Relaxed surfaces of Al2Si4O11 (P-1)

Miller indices refer to the conventional cell with roughly a = 5.2 Å, b = 5.2 Å, c = 9.5 Å, alpha = 86.0°, beta = 79.8°, gamma = 61.4°. A slab's termination, or an adsorbate's site, needn't be the most stable one. Unless it was free, the lattice is the bulk crystal's, which may come from another functional.

A (001) slab (4 Al, 22 O and 8 Si atoms), relaxed in r2SCAN+rVV10:
34
Lattice="5.1818 0 0 2.4868 4.554 0 0 0 29.8999" pbc="T T F"
O 3.643 0.711 6.952
O 2.535 3.13 6.951
O 5.132 2.846 7.351
Si 3.684 2.194 7.6
Si 6.397 3.806 7.599
O 3.341 2.067 9.193
O 6.672 4.047 9.193
Al 3.179 0.671 10.347
Al 2.789 3.517 10.349
O 4.226 4.373 10.349
O 4.475 0.139 11.506
O 2.627 2.119 11.499
Si 4.744 0.387 13.1
Si 2.275 1.993 13.088
O 0.806 1.383 13.332
O 3.402 1.031 13.739
O 2.348 3.479 13.734
O 5.37 0.529 16.166
O 4.316 2.976 16.161
O 1.73 2.625 16.568
Si 5.443 2.014 16.812
Si 2.974 3.621 16.799
O 5.091 1.888 18.401
O 3.243 3.869 18.394
Al 4.929 0.491 19.551
Al 4.539 3.337 19.553
O 5.979 4.189 19.551
O 4.377 1.94 20.707
O 3.533 4.515 20.707
Si 1.321 0.201 22.3
Si 4.034 1.814 22.3
O 2.586 1.162 22.548
O 5.183 0.877 22.948
O 4.075 3.296 22.948
